Relaxed structures: F-43m InP(110) on C2/m AlWO4(20-1)

3 cells of InP(110) on 2 of AlWO4(20-1), with [001] along [010]; the film is strained by +0.9% and −3.0% in the plane and +1.3% along its normal. The learned potential PET-MAD placed the film on the substrate, for up to three pairs of terminations. DFT then relaxed up to 6 Å on each side of the interface, with the rest of the substrate held and the rest of the film rigid, and the same atoms of each slab alone.

The interface (28 Al, 33 In, 112 O, 33 P and 28 W atoms), relaxed in r2SCAN+rVV10:
234
Lattice="5.7096 0 0 0 12.6005 0 0 0 60.48" pbc="T T F"
O 0.003 0.028 7.432
O 2.857 6.328 7.432
O -0.001 6.24 7.682
O 2.854 12.54 7.682
O 1.408 1.936 8.807
O 4.301 1.933 8.806
O 1.464 4.305 8.802
O 4.245 4.303 8.802
W 1.528 6.264 8.824
W 4.185 6.264 8.821
O 1.446 8.233 8.806
O 4.263 8.236 8.807
O 1.391 10.604 8.802
O 4.318 10.605 8.802
W 1.33 12.564 8.821
W 4.383 12.565 8.824
Al 0 3.148 9.008
Al 2.855 9.448 9.008
Al 2.855 3.077 9.168
Al 0 9.378 9.168
O 0 6.297 10.178
O 2.855 12.597 10.178
O 2.853 6.253 10.302
O 5.708 12.553 10.302
O 5.707 3.159 10.779
O 2.853 9.459 10.779
O 2.856 3.108 10.952
O 0.001 9.408 10.952
Al 2.854 0.025 12.104
Al 5.709 6.325 12.104
O 1.387 1.226 12.196
O 4.321 1.225 12.196
O 1.399 5.04 12.199
O 4.31 5.04 12.2
O 1.466 7.525 12.196
O 4.242 7.527 12.196
O 1.456 11.34 12.2
O 4.254 11.34 12.199
W 1.299 3.134 12.266
W 4.411 3.133 12.266
Al 2.854 6.242 12.309
W 1.556 9.433 12.266
W 4.154 9.434 12.266
Al 5.709 12.543 12.309
O 2.855 3.146 13.545
O 0 9.446 13.545
O 0 3.112 13.734
O 2.855 9.412 13.734
O 2.855 0.006 14.035
O 0 6.307 14.035
O 2.855 6.273 14.224
O 0 12.573 14.224
Al 2.855 3.166 15.418
Al 0 9.466 15.418
O 1.448 1.886 15.527
O 4.261 1.886 15.527
O 1.407 4.386 15.517
O 4.303 4.386 15.517
W 1.302 6.286 15.522
W 4.407 6.286 15.522
O 1.407 8.186 15.527
O 4.303 8.186 15.527
O 1.448 10.686 15.517
O 4.261 10.686 15.517
W 1.552 12.586 15.522
W 4.157 12.586 15.522
Al 0 3.106 15.626
Al 2.855 9.406 15.626
O 0 -0.001 16.82
O 2.855 6.3 16.82
O 0 6.266 17.009
O 2.855 12.566 17.009
O 2.855 3.16 17.31
O 0 9.46 17.31
O 0 3.126 17.499
O 2.855 9.426 17.499
Al 0 0.02 18.693
Al 2.855 6.32 18.693
O 1.448 1.239 18.792
O 4.261 1.239 18.792
W 1.552 3.14 18.797
W 4.157 3.14 18.797
O 1.448 5.04 18.802
O 4.261 5.04 18.802
O 1.407 7.54 18.792
O 4.303 7.54 18.792
W 1.302 9.44 18.797
W 4.407 9.44 18.797
O 1.407 11.34 18.802
O 4.303 11.34 18.802
Al 0 6.26 18.901
Al 2.855 12.56 18.901
O 0 3.153 20.095
O 2.855 9.453 20.095
O 2.855 3.119 20.284
O 0 9.419 20.284
O 0 0.014 20.585
O 2.855 6.314 20.585
O 0 6.28 20.774
O 2.855 12.58 20.774
Al 0 3.173 21.968
Al 2.855 9.473 21.968
O 1.407 1.893 22.077
O 4.303 1.893 22.077
O 1.448 4.393 22.067
O 4.261 4.393 22.067
W 1.552 6.293 22.072
W 4.157 6.293 22.072
O 1.448 8.194 22.077
O 4.261 8.194 22.077
O 1.407 10.693 22.067
O 4.303 10.693 22.067
W 1.302 12.593 22.072
W 4.407 12.593 22.072
Al 2.855 3.113 22.176
Al 0 9.413 22.176
O 2.855 0.006 23.371
O 0 6.307 23.371
O 2.855 6.273 23.559
O 0 12.573 23.559
O 0 3.167 23.86
O 2.855 9.467 23.86
O 2.855 3.133 24.049
O 0 9.433 24.049
Al 2.846 0.026 25.239
O 1.403 1.256 25.345
W 1.302 3.154 25.335
W 4.407 3.153 25.335
Al 0.005 6.329 25.273
W 1.561 9.44 25.34
W 4.151 9.439 25.34
O 4.293 1.253 25.356
O 1.41 5.046 25.372
O 4.306 5.046 25.376
O 1.453 7.543 25.366
O 4.263 7.543 25.37
O 1.443 11.339 25.356
O 4.254 11.341 25.367
Al 2.858 6.265 25.545
Al 5.705 12.566 25.459
O 0.004 9.435 26.627
O 2.853 3.187 26.665
O 0.001 3.153 26.824
O 2.853 9.399 26.848
O 2.804 0.022 27.133
O 0.022 6.306 27.185
O 5.702 0.006 27.318
O 2.872 6.27 27.427
Al 0.013 9.48 28.418
Al 2.852 3.211 28.5
W 4.118 0.006 28.592
Al 0.008 3.127 28.606
O 4.294 10.688 28.614
W 1.54 0.005 28.651
O 1.447 1.938 28.74
O 4.253 1.929 28.681
W 4.511 6.31 28.733
Al 2.863 9.437 28.721
O 1.418 10.675 28.688
W 1.227 6.318 28.766
O 1.404 4.33 28.893
O 4.323 4.319 28.931
O 1.396 8.284 28.87
O 4.346 8.28 28.864
O 5.671 0.006 29.894
O 2.834 12.505 30.084
O 2.875 6.283 30.158
O 0.017 6.397 30.35
P 3.51 10.114 31.451
P 3.375 1.961 31.622
P 3.285 6.146 31.756
In 4.923 8.057 31.839
In 4.738 12.383 31.853
In 4.599 4.024 32.106
In 2.209 10.226 33.638
In 2.106 1.854 33.778
P 0.713 12.316 33.766
P 0.606 3.929 33.914
In 1.859 6.083 33.894
P 0.631 8.235 33.893
P 3.482 1.806 35.929
P 3.475 6.059 35.881
P 3.458 10.285 35.887
In 4.98 12.328 35.88
In 4.854 3.924 35.983
In 4.867 8.195 35.96
In 2.062 1.845 38.026
P 0.632 3.946 38.026
In 2.062 6.045 38.026
P 0.632 8.146 38.026
In 2.062 10.245 38.026
P 0.632 12.346 38.026
P 3.486 1.846 40.134
In 4.917 3.945 40.134
P 3.486 6.046 40.134
In 4.917 8.145 40.134
P 3.486 10.246 40.134
In 4.917 12.345 40.134
In 2.062 1.845 42.242
P 0.632 3.946 42.242
In 2.062 6.045 42.242
P 0.632 8.146 42.242
In 2.062 10.245 42.242
P 0.632 12.346 42.242
P 3.486 1.846 44.349
In 4.917 3.945 44.35
P 3.486 6.046 44.349
In 4.917 8.145 44.35
P 3.486 10.246 44.349
In 4.917 12.345 44.35
In 2.062 1.845 46.458
P 0.632 3.946 46.457
In 2.062 6.045 46.458
P 0.632 8.146 46.457
In 2.062 10.245 46.458
P 0.632 12.346 46.457
In 4.896 3.949 48.531
In 4.896 8.149 48.531
In 4.896 12.349 48.531
P 3.456 1.848 48.588
P 3.456 6.048 48.588
P 3.456 10.248 48.588
P 0.624 3.949 50.647
P 0.624 8.149 50.647
P 0.624 12.349 50.647
In 2.051 1.849 50.745
In 2.051 6.049 50.745
In 2.051 10.249 50.745
In 4.501 3.953 52.36
In 4.501 8.153 52.36
In 4.501 12.353 52.36
P 3.285 1.851 53.005
P 3.285 6.051 53.005
P 3.285 10.251 53.005

The strained slab of F-43m InP(110) alone (33 In and 33 P atoms), relaxed in r2SCAN+rVV10:
66
Lattice="5.7096 0 0 0 12.6005 0 0 0 34.56" pbc="T T F"
P 3.268 1.825 6.503
P 3.268 6.026 6.503
P 3.268 10.226 6.503
In 4.486 3.926 7.157
In 4.486 8.126 7.157
In 4.486 12.326 7.157
In 2.05 1.824 8.761
In 2.05 6.024 8.761
In 2.05 10.224 8.761
P 0.613 3.924 8.876
P 0.613 8.124 8.876
P 0.613 12.325 8.876
P 3.441 1.824 10.931
P 3.441 6.024 10.931
P 3.441 10.224 10.931
In 4.882 3.924 10.986
In 4.882 8.124 10.986
In 4.882 12.324 10.986
In 2.048 1.822 13.064
P 0.617 3.922 13.064
In 2.048 6.022 13.064
P 0.617 8.123 13.064
In 2.048 10.222 13.064
P 0.617 12.323 13.064
P 3.472 1.822 15.172
In 4.903 3.922 15.172
P 3.472 6.022 15.172
In 4.903 8.122 15.172
P 3.472 10.223 15.172
In 4.903 12.322 15.172
In 2.048 1.822 17.28
P 0.617 3.922 17.28
In 2.048 6.022 17.28
P 0.617 8.123 17.28
In 2.048 10.222 17.28
P 0.617 12.323 17.28
P 3.472 1.822 19.387
In 4.903 3.922 19.388
P 3.472 6.022 19.387
In 4.903 8.122 19.388
P 3.472 10.223 19.387
In 4.903 12.322 19.388
In 2.048 1.822 21.496
P 0.617 3.922 21.495
In 2.048 6.022 21.496
P 0.617 8.123 21.495
In 2.048 10.222 21.496
P 0.617 12.323 21.495
P 3.442 1.825 23.626
In 4.882 3.925 23.569
P 3.442 6.025 23.626
In 4.882 8.126 23.569
P 3.442 10.225 23.626
In 4.882 12.326 23.569
P 0.609 3.926 25.685
P 0.609 8.126 25.685
P 0.609 12.326 25.685
In 2.037 1.826 25.783
In 2.037 6.026 25.783
In 2.037 10.226 25.783
In 4.487 3.93 27.398
In 4.487 8.13 27.398
In 4.487 12.33 27.398
P 3.271 1.828 28.043
P 3.271 6.028 28.043
P 3.271 10.228 28.043
